Relaxed structures: amorphous SiO2/HfO2 with an oxide layer of 75% Ba and 25% Zr

Each slab has the added oxide between SiO2 below and HfO2 above. Learned potentials melted, quenched and relaxed it. DFT then relaxed only its middle, for up to 12 steps.

A slab (Ba6Hf24O106Si24Zr2), relaxed in r2SCAN:
162
Lattice="10.5 0 0 0 10.5 0 0 0 30" pbc="T T F"
O 8.869 8.301 5.499
O 10.175 5.834 5.62
O 6.502 7.397 5.746
O 6.655 10.052 5.749
O 0.759 0.532 5.756
O 0.396 3.266 5.801
O 6.299 2.237 5.885
O 8.28 4 5.9
O 0.887 8.255 6.06
Si 7.415 8.677 6.143
Si 10.03 7.358 6.186
Si 9.808 4.388 6.294
O 5.803 4.938 6.298
Si 6.811 3.659 6.492
Si 0.844 1.93 6.606
Si 6.358 0.833 6.73
Si 0.954 9.727 6.742
Si 6.037 6.415 6.941
O 2.39 1.992 7.169
O 4.859 0.7 7.446
O 2.43 9.941 7.41
O 7.738 0.859 7.628
O 4.779 7.23 7.583
O 9.678 7.114 7.75
O 10.222 1.77 7.806
O 7.6 8.695 7.785
O 10.159 9.803 7.764
Si 3.263 0.778 7.88
O 9.866 4.404 7.909
O 6.827 3.411 8.088
O 7.197 6.24 8.1
Si 9.21 0.554 8.275
Si 8.287 7.394 8.518
O 2.878 5.903 8.65
O 4.265 3.652 8.907
Si 3.914 7.117 8.926
O 1.526 3.777 9.21
Si 5.812 3.469 9.398
Si 10.482 4.234 9.384
O 2.978 8.371 9.375
O 3.092 0.878 9.472
Si 2.972 4.498 9.505
O 9.182 0.529 9.898
O 8.562 7.545 10.094
O 5.768 2.025 10.23
O 9.687 3.091 10.222
O 4.974 7.038 10.163
O 10.289 5.555 10.28
O 6.303 4.549 10.495
O 0.598 7.989 10.526
Si 2.138 8.314 10.774
Ba 6.819 9.503 10.791
Si 9.868 1.662 10.913
Si 2.484 0.776 10.954
O 3.191 4.71 11.028
Si 9.907 6.963 11.011
O 1.003 1.474 11.13
O 2.228 9.782 11.449
Si 5.24 1.969 11.796
Si 4.531 7.181 11.768
O 2.89 7.317 11.803
O 3.673 1.42 11.882
Si 6.129 4.693 12.155
O 9.02 1.577 12.259
O 5.213 8.511 12.325
O 6.337 0.996 12.476
O 5.223 3.367 12.544
O 5.143 5.939 12.576
O 9.684 7.017 12.552
Ba 1.989 3.655 12.882
O 7.473 4.819 12.93
Si 7.851 0.89 13.239
O 8.089 9.807 13.186
Ba 0.12 8.97 14.329
O 7.832 1.696 14.603
Ba 6.465 8.161 14.644
O 0.727 4.657 14.823
O 0.862 1.045 14.853
O 3.176 3.684 15.034
Ba 8.819 5.077 14.989
O 5.86 10.314 15.702
Si 1.959 4.351 15.826
O 8.807 7.749 15.912
O 2.299 8.764 15.876
Ba 3.393 0.871 16.002
Hf 7.109 1.06 16.439
Zr 10.45 1.517 16.464
O 8.992 10.495 16.51
O 2.244 5.678 16.749
O 9.04 2.998 16.841
O 1.493 3.142 16.913
O 5.883 2.5 17.073
Hf 2.241 7.586 17.368
Zr 8.921 8.652 17.636
O 0.713 0.441 17.955
O 0.288 7.887 17.99
O 4.198 7.399 18.055
O 7.104 7.751 18.091
O 7.337 5.057 18.322
O 4.062 10.232 18.281
O 7.08 10.379 18.255
O 0.231 5.211 18.461
O 3.9 4.514 18.642
Hf 5.79 3.644 18.725
Hf 9.098 3.946 18.655
Hf 5.515 8.852 18.686
Hf 1.887 3.883 18.815
O 7.713 2.668 19.334
O 0.071 2.803 19.443
O 2.465 2.109 19.474
O 2.178 7.339 19.588
O 9.006 7.663 19.773
Hf 0.535 0.894 19.863
O 5.371 2.083 19.884
Hf 3.905 6.232 19.89
Hf 7.343 6.444 19.892
Hf 0.261 6.641 19.879
Hf 3.816 0.761 19.958
Hf 7.253 0.901 19.998
O 5.557 7.505 20.204
O 9.15 0.122 20.29
O 5.709 4.995 20.414
O 9.031 5.147 20.426
O 5.625 10.102 20.436
O 2.079 5.022 20.473
O 2.088 10.237 20.486
O 0.35 0.98 22.076
O 3.854 0.975 22.075
O 7.358 0.979 22.079
O 0.354 6.23 22.088
O 3.856 6.225 22.085
O 7.362 6.228 22.084
O 0.357 3.703 22.284
O 3.854 3.699 22.273
O 7.359 3.702 22.279
O 0.358 8.95 22.276
O 3.859 8.948 22.27
O 7.362 8.95 22.273
Hf 2.107 4.817 22.571
Hf 5.606 4.816 22.565
Hf 9.108 4.819 22.572
Hf 2.108 10.065 22.555
Hf 5.61 10.066 22.559
Hf 9.109 10.069 22.562
Hf 0.356 2.227 23.666
Hf 3.854 2.228 23.661
Hf 7.356 2.23 23.666
Hf 0.359 7.484 23.671
Hf 3.86 7.481 23.665
Hf 7.361 7.482 23.666
O 2.104 0.934 24.027
O 5.606 0.935 24.032
O 9.106 0.937 24.036
O 2.108 6.188 24.042
O 5.611 6.186 24.036
O 9.108 6.189 24.046
O 2.108 3.376 24.098
O 5.603 3.376 24.088
O 9.106 3.378 24.098
O 2.111 8.631 24.089
O 5.61 8.628 24.087
O 9.11 8.633 24.093

A slab (Ba6Hf24O106Si24Zr2), relaxed in r2SCAN:
162
Lattice="10.5 0 0 0 10.5 0 0 0 30" pbc="T T F"
O 4.819 0.511 5.47
O 2.461 5.691 5.633
O 5.513 8.206 5.622
O 1.726 8.403 5.737
O 7.354 10.024 5.737
O 10.147 10.12 5.71
O 2.208 0.648 5.798
O 3.628 3.132 5.824
O 5.112 5.533 5.81
O 7.657 6.452 5.775
O 10.402 6.494 6.004
Si 3.611 1.467 6.146
Si 5.764 9.775 6.065
Si 3.704 4.766 6.236
Si 6.106 6.777 6.213
Si 1.202 9.896 6.216
Si 1.471 6.856 6.271
Si 8.765 9.824 6.554
Si 8.962 6.721 6.745
O 8.879 8.307 7.15
O 8.666 0.412 7.744
O 3.866 1.414 7.747
O 5.441 9.821 7.672
O 6.324 6.992 7.819
O 1.096 9.805 7.821
O 8.414 3.063 7.892
O 3.632 4.993 7.857
O 1.766 6.825 7.88
O 8.94 5.704 8.025
Si 7.987 1.631 8.541
Si 5.03 0.634 8.563
O 6.371 1.542 8.614
Si 3.048 6.274 8.701
O 1.127 1.556 8.804
Si 8.961 4.293 8.822
O 4.09 7.516 8.9
O 0.04 3.918 9.182
Si 5.668 7.404 9.228
Si 1.054 0.006 9.285
Si 1.025 2.792 9.829
O 7.884 4.429 10.026
O 6.19 8.734 9.955
O 4.713 0.309 10.109
O 8.428 1.609 10.12
O 2.532 3.196 10.166
O 2.813 5.698 10.167
O 2.188 9.884 10.209
O 6.116 6.279 10.268
O 10.22 10.338 10.257
O 5.059 3.987 10.39
Ba 9.803 7.385 10.645
Si 6.444 4.788 10.748
Si 3.498 4.338 10.786
Si 5.229 9.546 11.015
Si 9.598 1.113 11.139
O 0.29 2.24 11.146
O 3.981 8.657 11.5
Si 2.425 9.172 11.707
O 1.349 8.027 11.96
O 8.658 8.899 12.121
O 3.332 4.49 12.349
O 6.707 4.739 12.328
O 6.161 9.879 12.285
O 9.199 1.117 12.711
O 9.032 6.058 12.744
Si 7.295 8.854 12.922
O 2.478 10.253 12.904
O 6.718 7.317 13.05
Si 7.526 5.878 13.239
Hf 2.298 3.74 13.842
O 0.703 2.499 13.893
Si 9.993 1.396 14.158
Ba 10.335 7.939 14.252
O 3.525 2.327 14.388
O 7.573 9.374 14.43
O 0.256 0.025 14.628
Zr 2.383 0.663 14.737
O 7.301 5.317 14.744
Ba 6.203 2.607 15.062
O 2.109 5.038 15.175
O 9.111 1.802 15.44
Si 7.293 9.295 16.038
O 3.455 10.21 16.055
O 9.419 6.287 16.292
O 6.447 7.904 16.33
O 6.538 0.171 16.416
O 1.463 1.462 16.389
Hf 7.347 6.152 16.64
Ba 3.301 7.558 16.705
O 8.772 9.165 16.685
Ba 0.36 3.921 16.8
O 0.724 8.789 16.784
Zr 10.267 0.186 17.056
O 5.957 4.809 17.144
O 4.801 2.193 17.151
Hf 3.153 0.772 17.867
O 1.429 6.301 17.922
Hf 10.197 7.361 17.856
Hf 6.517 0.83 18.346
O 8.723 1.009 18.392
Hf 4.887 3.698 18.46
O 8.151 6.519 18.467
O 1.117 0.662 18.615
O 2.822 9.313 18.706
O 2.852 2.692 18.795
O 3.845 5.467 19.032
O 7.056 9.525 19.017
O 4.741 0.437 19.073
O 6.62 2.786 19.082
O 10.21 3.282 19.322
O 10.135 8.961 19.259
O 10.443 6.334 19.844
Hf 2.066 5.966 19.877
Hf 1.417 9.65 20.082
Hf 1.322 2.377 20.157
Hf 8.603 2.436 20.208
Ba 4.959 8.701 20.338
Hf 8.578 9.782 20.29
Hf 8.609 6.102 20.397
O 10.096 0.902 20.677
O 1.887 4.24 20.833
O 7.889 4.305 20.826
O 2.191 7.802 20.772
O 2.301 0.738 20.889
O 7.423 0.861 20.851
O 7.775 7.872 20.898
O 3.642 2.555 22.486
O 8.895 2.555 22.504
O 3.638 6.053 22.485
O 8.89 6.059 22.503
O 3.644 9.568 22.487
O 8.899 9.565 22.504
O 1.113 2.555 22.69
O 6.369 2.557 22.696
O 1.11 6.054 22.686
O 6.364 6.059 22.689
O 1.115 9.557 22.691
O 6.37 9.56 22.695
Hf 2.23 0.807 22.972
Hf 7.484 0.808 22.989
Hf 2.226 4.305 22.969
Hf 7.48 4.308 22.986
Hf 2.225 7.806 22.968
Hf 7.479 7.808 22.986
Hf 4.889 2.556 24.076
Hf 10.147 2.553 24.086
Hf 4.888 6.056 24.074
Hf 10.144 6.053 24.085
Hf 4.892 9.56 24.075
Hf 10.149 9.555 24.087
O 3.599 0.812 24.447
O 3.595 4.308 24.443
O 3.596 7.809 24.437
O 0.796 0.804 24.507
O 6.039 0.807 24.509
O 8.853 0.807 24.465
O 0.792 4.304 24.504
O 6.035 4.31 24.504
O 8.849 4.306 24.46
O 0.792 7.801 24.502
O 6.034 7.807 24.505
O 8.849 7.808 24.46

A slab (Ba6Hf24O106Si24Zr2), relaxed in r2SCAN:
162
Lattice="10.5 0 0 0 10.5 0 0 0 30" pbc="T T F"
O 3.032 5.545 5.484
O 1.016 7.548 5.519
O 3.666 2.724 5.561
O 10.329 9.98 5.709
O 8.821 7.913 5.785
O 4.324 0.111 5.945
O 6.169 8.656 5.909
O 1.853 0.997 6.092
O 6.963 6.157 6.149
O 3.54 8.05 6.147
O 9.912 2.078 6.205
Si 2.386 6.914 6.166
Si 10.304 8.427 6.187
Si 3.625 4.202 6.25
Si 3.38 1.358 6.412
Si 0.332 0.782 6.528
Si 7.364 7.682 6.453
Si 4.714 9.126 6.49
O 7.902 3.769 6.637
O 5.187 4.408 6.618
O 10.488 4.592 6.929
Si 6.7 4.818 6.995
Si 9.413 3.357 7.073
O 2.556 3.998 7.474
O 1.871 6.428 7.65
O 10.494 8.426 7.818
Si 1.29 4.928 7.886
O 3.558 1.579 8.019
O 0.295 0.471 8.131
O 7.48 7.823 8.052
O 4.841 9.188 8.091
O 9.469 2.91 8.633
O 6.757 5.049 8.606
Si 10.331 9.633 8.907
O 4.723 3.605 9.233
O 8.73 9.808 9.203
O 0.828 4.607 9.429
Si 4.028 2.145 9.454
O 4.128 6.959 9.498
Si 4.764 8.379 9.504
Si 7.751 8.525 9.477
Si 10.024 3.72 9.928
Si 6.06 4.308 9.868
O 6.282 8.72 10.099
O 0.741 9.449 10.217
O 5.04 1.13 10.28
O 2.737 2.316 10.458
O 6.965 3.116 10.573
O 8.608 7.747 10.616
O 3.887 9.307 10.576
O 8.969 4.707 10.727
Ba 1.877 6.886 10.918
O 9.742 2.508 11.007
O 5.767 5.316 11.091
Si 4.649 10.462 11.378
Si 8.348 3.308 11.459
Si 0.718 9.934 11.81
Si 2.47 1.806 11.983
O 1.087 1.002 12.077
Si 9.024 8.194 12.141
O 9.649 9.736 12.246
O 3.66 0.768 12.398
O 0.996 4.837 12.543
O 3.561 5.389 12.527
Si 5.153 5.808 12.507
O 1.764 9.007 12.541
O 5.783 9.997 12.462
O 5.17 7.433 12.642
O 10.088 7.193 12.693
O 8.063 3.176 12.997
O 2.745 2.953 13.092
O 7.688 8.27 13.076
Si 2.339 4.549 13.304
Si 6.106 8.597 13.309
Ba 5.643 2.528 13.44
O 5.898 5.122 13.742
Ba 9.371 5.249 14.037
O 2.388 4.94 14.869
O 5.947 8.693 14.894
Ba 1.69 8.777 14.993
O 6.113 1.162 15.463
Ba 7.995 10.199 15.748
O 0.086 6.951 15.758
Ba 5.081 6.062 16.002
Zr 1.28 5.627 16.508
O 3.492 2.329 16.583
O 10.407 4.064 16.633
O 2.916 7.046 16.561
Zr 4.644 0.721 16.693
O 3.386 9.682 16.801
O 5.708 9.998 18.139
O 8.415 1.873 18.17
Hf 3.009 8.23 18.249
O 1.373 1.98 18.336
O 5.097 4.453 18.3
O 1.902 4.562 18.256
O 1.166 6.989 18.312
O 5.049 7.359 18.316
O 8.531 9.605 18.302
O 5.099 1.887 18.411
Hf 10.105 3.118 18.385
O 8.285 4.382 18.392
O 8.41 7.125 18.364
O 1.243 9.52 18.378
Hf 3.207 2.987 18.49
Hf 6.754 3.084 18.827
Hf 6.772 8.31 18.832
Hf 10.13 8.245 18.853
Hf 1.44 0.496 19.799
Hf 5.016 0.412 19.917
Hf 8.512 0.499 19.861
Hf 1.498 5.667 19.925
Hf 8.441 5.696 19.904
Hf 4.899 5.752 19.877
O 3.164 6.84 19.909
O 3.23 1.542 19.98
O 10.176 1.56 20.045
O 10.279 4.288 20.125
O 3.392 9.534 20.08
O 6.804 1.598 20.219
O 6.686 6.805 20.206
O 10.168 6.821 20.279
O 3.281 4.303 20.355
O 6.709 4.3 20.404
O 6.753 9.531 20.404
O 10.161 9.547 20.391
O 1.486 0.179 22.01
O 4.994 0.181 22.005
O 8.497 0.175 22.014
O 1.483 5.426 22.01
O 4.992 5.426 22.006
O 8.488 5.425 22.01
O 1.487 2.902 22.199
O 4.99 2.904 22.199
O 8.488 2.897 22.199
O 1.491 8.154 22.202
O 4.995 8.156 22.19
O 8.497 8.151 22.201
Hf 3.238 4.022 22.492
Hf 6.741 4.022 22.493
Hf 10.236 4.021 22.492
Hf 3.244 9.273 22.488
Hf 6.748 9.274 22.488
Hf 10.244 9.274 22.499
Hf 1.489 1.437 23.591
Hf 4.991 1.439 23.588
Hf 8.489 1.437 23.595
Hf 1.488 6.688 23.591
Hf 4.991 6.691 23.583
Hf 8.49 6.686 23.592
O 3.245 0.149 23.956
O 6.742 0.15 23.958
O 10.244 0.148 23.971
O 3.239 2.59 24.019
O 6.739 2.591 24.023
O 10.238 2.589 24.02
O 3.239 5.401 23.956
O 6.741 5.4 23.962
O 10.238 5.397 23.962
O 3.244 7.84 24.013
O 6.739 7.841 24.014
O 10.241 7.839 24.027

A slab (Ba6Hf24O106Si24Zr2), relaxed in r2SCAN:
162
Lattice="10.5 0 0 0 10.5 0 0 0 30" pbc="T T F"
O 9.397 2.346 5.408
O 0.727 4.237 5.442
O 8.346 4.826 5.415
Si 9.644 3.925 5.81
O 1.41 1.772 5.878
O 10.32 10.194 5.899
O 6.551 6.678 6.022
O 3.377 3.662 6.086
Si 10.37 1.303 6.194
Si 1.814 3.294 6.288
O 2.364 9.515 6.403
Si 7.235 5.285 6.532
O 4.699 8.564 6.627
O 6.019 4.172 6.677
O 4.219 6.012 6.947
Si 0.819 9.331 6.854
Si 5.361 7.169 7.014
Si 4.443 4.417 7.069
O 0.429 7.787 7.182
O 9.6 4.135 7.397
Si 3.451 9.07 7.531
O 9.992 1.498 7.776
O 1.483 3.366 7.886
O 7.773 5.666 8.041
O 2.749 7.837 8.369
O 0.869 9.965 8.354
Si 0.24 4.218 8.516
Si 1.226 7.245 8.531
O 5.928 7.349 8.542
O 4.053 10.207 8.534
O 4.112 3.984 8.594
O 0.948 5.666 8.627
Si 10.428 0.563 9.029
Si 7.085 6.474 9.312
O 8.974 10.394 9.357
O 6.374 0.78 9.608
Si 4.766 0.438 9.764
O 3.848 1.722 9.809
O 9.974 3.805 9.859
Si 3.792 3.3 10.019
O 0.883 7.765 10.079
O 8.106 7.472 10.163
Si 7.836 0.524 10.294
O 0.412 1.399 10.286
O 6.476 5.459 10.411
O 2.37 3.655 10.719
O 3.433 8.02 10.673
Si 9.935 2.57 10.892
O 8.429 1.912 10.983
O 4.98 3.518 11.099
O 4.672 10.199 11.232
O 5.988 7.976 11.328
Si 1.927 8.055 11.294
Si 7.556 8.292 11.487
O 7.644 9.933 11.46
Si 4.57 8.61 11.626
Si 5.76 4.815 11.74
O 1.752 9.453 12.072
O 0.176 3.12 12.213
Si 1.878 3.07 12.204
O 2.299 1.519 12.265
O 4.54 5.724 12.349
O 2.011 6.806 12.386
O 6.711 4.259 12.875
O 8.091 7.911 12.937
Ba 5.873 1.526 13.056
O 4.148 8.128 13.119
Si 2.062 0.174 13.194
Si 3.469 6.574 13.217
O 2.358 3.956 13.404
O 0.692 0.267 14.031
Ba 0.284 5.511 14.013
O 3.389 0.116 14.1
Si 7.812 8.508 14.531
O 7.159 10.057 14.624
O 3.193 6.297 14.749
O 9.359 8.589 15.027
O 6.76 7.496 15.178
O 6.001 2.244 15.408
Ba 6.539 4.92 15.392
O 8.956 1.709 15.775
Ba 3.141 2.649 15.78
Ba 4.214 8.596 15.775
Zr 10.279 10.296 15.775
O 0.943 4.122 15.885
Hf 7.061 0.829 16.304
O 8.693 4.619 16.619
O 1.072 1.485 16.666
Hf 10.113 3.041 16.807
O 1.173 9.495 16.923
O 5.389 10.387 17.03
O 8.61 10.152 17.194
Ba 1.623 5.944 17.691
O 3.588 4.224 18.314
Hf 1.5 0.434 18.423
O 3.3 1.61 18.436
O 6.629 4.095 18.43
O 9.84 6.923 18.443
O 3.868 6.992 18.401
O 10.363 4.217 18.492
O 6.784 6.638 18.547
O 6.918 1.301 18.559
O 10.148 1.722 18.621
Zr 8.529 5.317 18.566
Hf 4.846 0.298 18.89
Hf 5.093 5.335 18.985
Hf 8.766 0.248 19.088
O 3.046 9.676 19.05
O 0.12 9.781 19.439
O 5.349 9.154 19.935
Hf 6.813 2.819 20.088
Hf 3.239 2.982 20.066
Hf 10.152 7.937 20.09
Hf 3.475 8.006 20.053
O 8.299 9.12 20.094
Hf 10.458 3.049 20.2
O 8.523 3.977 20.181
Hf 6.833 7.802 20.178
O 1.648 4.109 20.366
O 1.585 7.253 20.363
O 1.562 1.53 20.46
O 5.068 1.483 20.538
O 5.056 4.001 20.484
O 8.54 6.635 20.65
O 5.054 6.664 20.65
O 8.485 1.495 20.669
O 3.304 2.642 22.251
O 6.804 2.644 22.252
O 10.297 2.646 22.254
O 3.303 7.894 22.264
O 6.804 7.896 22.265
O 10.296 7.897 22.266
O 3.305 0.115 22.449
O 6.806 0.116 22.452
O 10.304 0.117 22.452
O 3.306 5.368 22.455
O 6.807 5.369 22.457
O 10.306 5.37 22.459
Hf 1.555 1.231 22.735
Hf 5.057 1.23 22.735
Hf 8.554 1.234 22.737
Hf 1.555 6.483 22.749
Hf 5.057 6.482 22.748
Hf 8.555 6.486 22.752
Hf 3.306 3.893 23.838
Hf 6.806 3.893 23.84
Hf 10.305 3.894 23.841
Hf 3.305 9.149 23.844
Hf 6.805 9.148 23.846
Hf 10.304 9.15 23.847
O 1.554 2.6 24.205
O 5.055 2.599 24.207
O 8.553 2.601 24.212
O 1.552 7.854 24.219
O 5.054 7.853 24.22
O 8.552 7.854 24.227
O 1.559 5.041 24.272
O 5.056 5.04 24.27
O 8.557 5.042 24.273
O 1.556 10.296 24.266
O 5.054 10.296 24.267
O 8.555 10.297 24.269

A slab (Ba6Hf24O106Si24Zr2), relaxed in r2SCAN:
162
Lattice="10.5 0 0 0 10.5 0 0 0 30" pbc="T T F"
O 9.19 0.723 5.393
O 6.332 1.3 5.372
O 3.861 0.31 5.535
O 1.359 10.039 5.619
O 3.289 8.157 5.799
O 3.444 5.372 5.951
Si 7.74 1.018 6.146
Si 4.929 1.329 6.226
Si 2.856 9.693 6.181
Si 10.483 0.13 6.264
O 4.402 2.863 6.306
Si 3.821 6.833 6.578
O 5.456 6.79 6.595
Si 3.469 4.04 6.901
O 7.414 4.981 6.865
O 7.447 10.14 6.928
O 1.947 3.514 6.951
O 8.003 7.577 6.961
O 0.426 1.409 7.134
O 7.867 2.301 7.133
O 9.841 3.925 7.099
O 9.927 9.384 7.137
Si 6.879 6.454 7.29
Si 0.567 2.962 7.525
Si 8.284 3.799 7.561
Si 8.409 9.022 7.566
O 5.157 0.792 7.759
O 3.045 9.826 7.811
O 3.082 6.84 8.056
O 3.98 4.497 8.406
O 5.314 8.679 8.579
Si 4.472 10.071 8.585
O 6.716 6.516 8.909
O 0.556 2.949 9.143
O 8.104 3.951 9.152
Si 3.393 5.8 9.224
O 8.279 9.181 9.158
Si 5.746 7.529 9.689
O 1.999 5.487 9.934
O 4.15 0.181 10.043
O 4.461 6.624 10.215
O 10.35 0.279 10.374
Si 0.396 1.835 10.386
Si 8.875 4.035 10.591
O 9.887 5.311 10.585
Si 7.884 9.276 10.725
O 0.628 7.652 10.767
O 1.977 9.548 10.75
Si 0.792 6.069 10.867
O 6.576 8.22 10.917
O 1.939 1.694 10.964
Si 2.893 0.329 11.1
O 9.709 2.718 11.148
Si 0.327 9.297 11.183
O 7.411 0.183 11.381
O 9.166 8.792 11.544
O 7.641 4.324 11.602
O 1.41 5.674 12.321
O 3.51 0.216 12.567
O 6.506 2.157 12.843
O 0.63 9.621 12.787
Si 7.373 0.75 12.925
Ba 3.215 8.043 12.894
Si 7.035 3.721 13.007
O 5.818 4.614 13.522
O 8.758 1.08 13.665
Ba 7.776 6.959 13.793
O 6.535 10.151 13.792
Si 1.02 5.415 13.881
O 8.315 3.798 13.995
Ba 3.952 2.091 14.08
O 0.772 3.842 14.123
O 10.264 6.43 14.213
Si 0.552 10.002 14.337
O 5.146 8.051 14.561
Zr 9.77 2.599 14.692
O 2.2 6.136 14.744
O 0.752 1.042 14.755
O 1.764 9.091 15.02
O 9.796 9.203 15.086
Si 5.82 9.41 15.091
Zr 0.689 7.436 15.784
O 4.92 0.013 15.889
Ba 5.184 5.204 15.922
O 7.01 8.895 16.101
O 5.165 2.697 16.32
O 7.703 5.862 16.3
O 9.35 3.225 16.555
O 0.409 5.532 16.718
Hf 8.723 9.729 16.816
O 7.662 1 16.897
O 2.24 7.505 17.261
O 9.744 7.88 17.294
Ba 2.265 10.227 17.419
O 10.138 0.505 17.48
Hf 5.697 1.28 17.479
Hf 9 5.141 17.461
O 3.553 4.635 17.88
Hf 1.934 5.76 18.044
Hf 9.073 2.03 18.3
O 7.887 3.787 18.619
Ba 5.855 7.831 18.59
O 4.624 10.25 18.574
O 0.271 3.209 18.814
O 8.103 9.235 18.816
O 4.411 2.211 19.097
O 0.129 5.959 19.247
O 7.04 1.262 19.303
O 8.122 6.347 19.278
Hf 9.651 7.764 19.303
O 0.795 9.017 19.369
O 5.568 5.532 19.694
Hf 4.075 4.154 19.822
O 2.445 5.487 20.003
O 9.55 1.014 20.147
Hf 7.354 4.663 20.326
Hf 4.416 0.645 20.362
Hf 0.691 4.252 20.388
O 2.525 0.176 20.549
Hf 7.749 10.416 20.507
Hf 0.57 10.391 20.717
O 2.385 3.192 20.912
O 5.875 3.379 20.936
O 5.889 9.664 20.862
O 9.272 3.898 20.981
O 9.36 8.961 20.995
O 0.63 1.748 22.502
O 4.127 1.749 22.504
O 7.629 1.749 22.503
O 0.631 6.999 22.507
O 4.128 6.998 22.508
O 7.626 7 22.507
O 0.628 4.27 22.695
O 4.128 4.271 22.7
O 7.629 4.271 22.698
O 0.628 9.52 22.698
O 4.131 9.523 22.697
O 7.627 9.521 22.701
Hf 2.377 3.153 22.988
Hf 5.878 3.154 22.988
Hf 9.378 3.153 22.988
Hf 2.379 8.403 22.991
Hf 5.877 8.402 22.994
Hf 9.378 8.403 22.992
Hf 0.629 0.488 24.084
Hf 4.13 0.488 24.085
Hf 7.629 0.486 24.087
Hf 0.629 5.736 24.086
Hf 4.128 5.737 24.089
Hf 7.628 5.737 24.087
O 2.377 1.777 24.46
O 5.879 1.771 24.455
O 9.378 1.773 24.457
O 2.376 4.585 24.515
O 5.879 4.582 24.517
O 9.379 4.583 24.515
O 2.378 7.027 24.463
O 5.875 7.022 24.463
O 9.379 7.024 24.461
O 2.38 9.837 24.514
O 5.878 9.831 24.522
O 9.379 9.833 24.518

A slab (Ba6Hf24O106Si24Zr2), relaxed in r2SCAN:
162
Lattice="10.5 0 0 0 10.5 0 0 0 30" pbc="T T F"
O 3.067 4.83 5.466
O 4.667 7.1 5.534
O 5.625 4.54 5.585
O 2.52 8.545 5.661
O 5.421 1.825 5.846
O 1.335 2.779 5.875
O 0.708 10.421 5.918
Si 4.436 5.567 5.98
O 0.04 7.7 5.995
O 4.965 9.688 5.978
O 9.241 5.176 6.106
O 7.597 3.036 6.345
Si 4.02 8.399 6.27
O 3.071 0.876 6.367
Si 1.106 8.886 6.378
Si 1.522 1.25 6.481
Si 5.995 3.208 6.45
Si 2.011 4.146 6.508
Si 4.64 0.647 6.612
Si 10.241 6.297 6.773
O 1.077 5.396 6.962
Si 8.636 4.002 7.075
O 4.352 5.691 7.6
O 9.753 3.099 7.816
O 2.792 3.655 7.861
O 3.855 8.33 7.9
O 1.115 1.322 8.026
O 5.402 3.393 7.975
O 1.316 8.785 8.005
O 5.012 0.699 8.196
O 7.817 4.798 8.232
O 9.558 6.74 8.193
Si 4.153 4.334 8.459
Si 10.461 2.067 8.834
Si 2.661 8.774 8.922
Si 8.626 5.834 9.161
O 2.925 10.256 9.396
Si 4.34 0.498 9.708
O 9.529 1.045 9.67
O 0.703 3.064 9.863
O 4.293 4.648 10.028
O 7.738 6.884 9.958
O 1.436 5.548 10.099
O 9.429 4.979 10.241
O 2.562 7.805 10.16
Ba 10.022 8.702 10.38
O 5.337 10.034 10.539
Si 0.393 4.432 10.626
O 3.861 1.699 10.697
Si 1.977 6.655 11.15
O 7.435 0.891 11.21
Si 9.043 1.046 11.298
O 5.647 6.537 11.438
Si 4.582 5.31 11.482
Si 7.195 7.091 11.521
O 7.263 8.717 11.54
Si 6.485 10.166 11.722
O 9.42 2.48 11.936
O 3.216 6.042 11.981
Si 3.035 1.31 12.129
O 1.566 2.009 12.14
O 0.902 7.339 12.069
O 9.732 10.35 12.052
O 0.522 4.344 12.242
O 2.84 10.274 12.314
O 5.014 4.269 12.602
O 8.087 6.443 12.641
Si 0.338 2.786 12.799
Ba 4.076 8.462 13.162
O 5.959 10.286 13.197
O 3.834 2.013 13.355
Ba 7.985 4.088 13.795
Si 4.543 3.362 13.94
O 10.462 2.652 14.31
Ba 0.11 7.194 14.528
O 5.952 2.951 14.581
O 3.532 4.113 14.932
O 2.973 6.736 15.633
O 4.369 9.098 15.56
Ba 5.813 0.711 15.798
O 0.618 5.149 15.868
Ba 0.543 0.859 16.058
O 7.943 4.879 16.308
Si 4.091 7.702 16.316
O 0.893 8.691 16.427
Zr 2.588 4.848 16.626
O 5.461 6.858 16.632
O 8.992 2.371 16.894
Zr 9.791 4.337 17.117
O 4.976 3.13 17.23
O 1.473 3.142 17.335
Hf 6.194 4.827 17.395
O 3.516 8.129 17.829
Hf 1.381 7.895 18.132
O 4.131 5.401 18.187
O 1.731 5.886 18.287
O 9.584 5.901 18.416
O 6.683 0.86 18.584
O 10.33 0.856 18.696
O 6.799 8.648 18.713
O 3.186 1.32 18.84
Hf 8.399 2.044 18.79
O 6.967 3.464 18.821
O 6.762 6.123 18.797
O 10.04 8.488 18.822
Hf 5.163 7.401 18.927
Hf 5.115 2.388 19.09
Hf 1.317 2.301 19.195
O 9.902 3.458 19.174
Hf 8.362 7.4 19.232
O 1.738 9.199 19.71
Hf 3.164 5.235 20.134
O 4.813 9.117 20.094
O 4.315 3.661 20.24
Hf 6.693 10.092 20.243
Hf 10.403 5.196 20.3
Hf 10.22 10.015 20.256
Hf 3.256 10.371 20.321
O 1.573 3.852 20.363
O 8.494 1.034 20.606
O 4.612 6.547 20.639
O 8.42 9.01 20.608
O 5.076 1.027 20.724
O 1.403 0.975 20.781
O 8.747 6.299 20.803
O 1.407 6.429 20.76
O 3.213 5.134 22.387
O 6.713 5.135 22.385
O 10.216 5.136 22.386
O 3.213 10.384 22.385
O 6.715 10.385 22.383
O 10.215 10.386 22.384
O 3.215 2.412 22.579
O 6.714 2.412 22.578
O 10.216 2.413 22.579
O 3.215 7.66 22.582
O 6.716 7.661 22.578
O 10.215 7.662 22.579
Hf 1.464 1.299 22.869
Hf 4.964 1.299 22.868
Hf 8.465 1.299 22.867
Hf 1.464 6.548 22.871
Hf 4.965 6.548 22.87
Hf 8.465 6.548 22.87
Hf 3.215 3.883 23.97
Hf 6.715 3.883 23.969
Hf 10.216 3.884 23.968
Hf 3.216 9.134 23.97
Hf 6.715 9.134 23.966
Hf 10.215 9.135 23.969
O 1.462 5.179 24.345
O 4.964 5.18 24.345
O 8.464 5.177 24.342
O 1.463 10.429 24.343
O 4.965 10.43 24.342
O 8.463 10.428 24.34
O 1.466 2.737 24.393
O 4.965 2.738 24.393
O 8.464 2.737 24.392
O 1.465 7.987 24.395
O 4.966 7.989 24.392
O 8.465 7.987 24.394
